Relaxed structures from a DFT study of one Al atom on free-standing graphene with a six-atom hole (one ring)

They can include metastable forms and reference structures, such as a clean host or a free molecule. Learned potentials proposed many of the starting structures, and made any amorphous part.

A slab (AlC66, net moment 1 μB), relaxed in r2SCAN+rVV10:
67
Lattice="14.7285 0 0 -7.3642 12.7552 0 0 0 14" pbc="T T F"
C 3.586 0.735 7.011
C 6.113 0.719 7.009
C 8.607 0.719 7.009
C 11.134 0.735 7.011
Al 0.01 1.075 7.013
C 2.349 1.421 7.012
C 4.856 1.422 7.006
C 7.36 1.416 7.003
C 9.863 1.423 7.006
C 12.37 1.421 7.012
C 2.419 2.826 7.01
C 4.882 2.832 6.998
C 7.36 2.835 6.992
C 9.838 2.832 6.997
C 12.302 2.825 7.009
C -0.004 2.945 7.014
C 3.655 3.537 7.002
C 6.127 3.537 6.989
C 8.593 3.537 6.988
C 11.065 3.536 7
C -1.211 3.608 7.014
C 1.202 3.609 7.015
C 6.131 4.949 6.983
C 8.589 4.948 6.982
C -1.232 5.011 7.015
C 1.223 5.012 7.016
C 3.667 4.965 6.999
C 11.053 4.964 6.998
C 7.36 5.65 6.979
C -2.464 5.699 7.008
C -0.004 5.712 7.019
C 2.455 5.699 7.009
C 4.897 5.663 6.989
C 9.823 5.662 6.988
C -2.463 7.107 7.009
C -0.004 7.127 7.019
C 2.455 7.108 7.01
C 4.9 7.078 6.991
C 7.36 7.07 6.981
C 9.82 7.077 6.989
C -3.689 7.799 7.001
C -1.232 7.825 7.017
C 1.223 7.825 7.018
C 3.68 7.799 7.003
C 6.136 7.774 6.986
C 8.584 7.774 6.985
C -3.683 9.216 7.006
C -1.231 9.235 7.019
C 1.222 9.236 7.02
C 3.674 9.216 7.008
C 6.138 9.197 6.994
C 8.582 9.196 6.992
C 7.36 9.818 6.994
C -4.918 9.915 7.002
C -2.468 9.939 7.015
C -0.004 9.941 7.021
C 2.459 9.939 7.016
C 4.909 9.916 7.004
C -4.856 11.282 7.008
C 4.847 11.282 7.01
C -2.474 11.352 7.016
C -0.004 11.361 7.019
C 2.466 11.353 7.017
C -3.723 12.054 7.013
C -1.24 12.063 7.016
C 1.231 12.063 7.017
C 3.715 12.054 7.014

A slab (AlC66, net moment 1 μB), relaxed in r2SCAN+rVV10:
67
Lattice="14.7285 0 0 -7.3642 12.7552 0 0 0 14" pbc="T T F"
Al 13.82 0.532 0.02
C 3.704 0.691 0.022
C 6.151 0.697 0.02
C 8.582 0.708 0.018
C 11.02 0.748 0.02
C 2.551 1.428 0.023
C 4.926 1.411 0.02
C 7.363 1.413 0.019
C 9.794 1.431 0.019
C 12.197 1.462 0.022
C -0.035 2.738 0.02
C 2.448 2.795 0.022
C 4.908 2.824 0.02
C 7.357 2.837 0.019
C 9.8 2.845 0.02
C 12.225 2.839 0.021
C -1.218 3.501 0.021
C 1.177 3.466 0.021
C 3.681 3.526 0.02
C 6.136 3.544 0.019
C 8.575 3.552 0.019
C 11.021 3.558 0.02
C -1.215 4.926 0.021
C 1.217 4.91 0.02
C 3.683 4.95 0.019
C 6.138 4.959 0.018
C 8.584 4.964 0.019
C 11.041 4.969 0.02
C 0.009 5.637 0.02
C 2.454 5.645 0.019
C -2.445 5.651 0.02
C 4.908 5.669 0.018
C 7.362 5.669 0.018
C 9.821 5.672 0.02
C -2.435 7.065 0.02
C 0.021 7.067 0.02
C 2.474 7.074 0.018
C 4.918 7.089 0.017
C 7.371 7.091 0.018
C 9.835 7.079 0.02
C -3.659 7.775 0.02
C -1.2 7.776 0.02
C 1.245 7.784 0.019
C 3.702 7.806 0.017
C 6.15 7.803 0.017
C 8.604 7.782 0.019
C -3.644 9.194 0.021
C -1.192 9.191 0.02
C 1.255 9.203 0.018
C 3.72 9.245 0.016
C 6.167 9.236 0.016
C 8.616 9.201 0.02
C 7.401 9.831 0.018
C -4.875 9.907 0.021
C -2.423 9.902 0.021
C 0.03 9.906 0.019
C 2.487 9.928 0.017
C 4.951 10.001 0.016
C -4.802 11.276 0.022
C -2.42 11.314 0.021
C 0.029 11.331 0.019
C 2.491 11.343 0.017
C 4.976 11.415 0.017
C -3.653 12.023 0.022
C -1.198 12.036 0.02
C 1.249 12.047 0.018
C 3.725 12.058 0.017

A slab (AlC66, net moment 0.4 μB), relaxed in r2SCAN+rVV10:
67
Lattice="14.7285 0 0 -7.3642 12.7552 0 0 0 14" pbc="T T F"
C 3.633 0.742 6.997
C 6.123 0.715 7
C 8.596 0.709 7.002
C 11.089 0.715 7.004
Al 0.506 0.874 6.999
C 4.889 1.426 6.998
C 7.362 1.414 7
C 9.838 1.412 7.003
C 12.327 1.376 7.003
C 2.43 1.454 6.995
C 0.042 2.832 6.996
C 2.479 2.849 6.994
C 4.913 2.84 6.996
C 7.372 2.834 7
C 9.837 2.825 7.002
C 12.307 2.775 7.001
C -1.176 3.518 6.998
C 6.147 3.544 6.998
C 8.604 3.536 7.001
C 11.074 3.516 7.001
C 1.225 3.572 6.994
C 3.696 3.559 6.995
C -1.212 4.948 6.997
C 11.063 4.941 7
C 1.232 4.981 6.994
C 3.69 4.976 6.996
C 6.146 4.959 6.999
C 8.601 4.951 7.001
C -2.444 5.661 6.999
C 0.001 5.676 6.996
C 2.461 5.685 6.995
C 4.916 5.675 6.998
C 7.373 5.661 7.001
C 9.833 5.657 7.001
C -2.458 7.084 7
C -0.006 7.097 6.997
C 2.455 7.096 6.998
C 4.91 7.087 7.001
C 7.369 7.08 7.003
C 9.824 7.077 7.002
C -3.686 7.8 7.001
C -1.235 7.803 6.999
C 1.219 7.804 6.999
C 3.68 7.797 7.001
C 6.141 7.787 7.003
C 8.593 7.786 7.003
C -3.699 9.228 7.002
C -1.242 9.221 7
C 1.213 9.217 7.001
C 3.671 9.213 7.003
C 6.141 9.209 7.005
C 8.583 9.213 7.004
C 7.359 9.842 7.006
C -2.475 9.933 7.001
C -0.015 9.926 7.001
C 2.445 9.923 7.003
C 4.902 9.924 7.005
C -4.928 9.963 7.003
C -2.495 11.35 7
C -0.02 11.346 7.001
C 2.444 11.336 7.004
C 4.843 11.296 7.006
C -4.975 11.366 7.002
C -3.753 12.047 7
C 1.214 12.048 7.003
C 3.685 12.041 7.005
C -1.255 12.053 7

A slab (C66), relaxed in r2SCAN+rVV10:
66
Lattice="14.7285 0 0 -7.3642 12.7552 0 0 0 14" pbc="T T F"
C 3.679 0.721 6.997
C 6.138 0.715 7.002
C 8.582 0.715 7.002
C 11.042 0.721 6.998
C 4.912 1.43 6.994
C 7.36 1.424 6.998
C 9.808 1.43 6.995
C 2.528 1.469 6.984
C 12.192 1.469 6.985
C 2.455 2.84 6.976
C 4.908 2.843 6.988
C 7.36 2.845 6.993
C 9.812 2.843 6.988
C 12.265 2.84 6.976
C -0.004 2.931 6.966
C -1.228 3.554 6.97
C 1.219 3.553 6.97
C 3.686 3.554 6.982
C 6.138 3.553 6.992
C 8.582 3.553 6.992
C 11.034 3.553 6.982
C -1.23 4.976 6.977
C 1.222 4.977 6.977
C 3.68 4.972 6.987
C 6.136 4.966 6.997
C 8.584 4.966 6.997
C 11.04 4.972 6.987
C -2.462 5.68 6.987
C -0.004 5.679 6.981
C 2.453 5.68 6.987
C 4.904 5.677 6.998
C 7.36 5.671 7.004
C 9.815 5.677 6.998
C -2.46 7.093 7
C -0.004 7.099 6.995
C 2.451 7.093 7
C 4.902 7.089 7.011
C 7.36 7.091 7.016
C 9.818 7.089 7.01
C -3.685 7.797 7.011
C -1.229 7.804 7.003
C 1.22 7.804 7.003
C 3.676 7.797 7.012
C 6.134 7.793 7.02
C 8.586 7.793 7.02
C -3.678 9.216 7.02
C -1.227 9.216 7.012
C 1.218 9.216 7.013
C 3.669 9.216 7.021
C 6.137 9.216 7.029
C 8.583 9.216 7.029
C 7.36 9.838 7.034
C -4.909 9.93 7.026
C -2.457 9.927 7.017
C -0.004 9.924 7.014
C 2.448 9.926 7.018
C 4.9 9.93 7.027
C -4.837 11.301 7.021
C -2.452 11.339 7.014
C -0.004 11.346 7.013
C 2.444 11.339 7.015
C 4.828 11.3 7.022
C -3.686 12.049 7.011
C 3.677 12.049 7.012
C -1.227 12.055 7.01
C 1.218 12.055 7.01
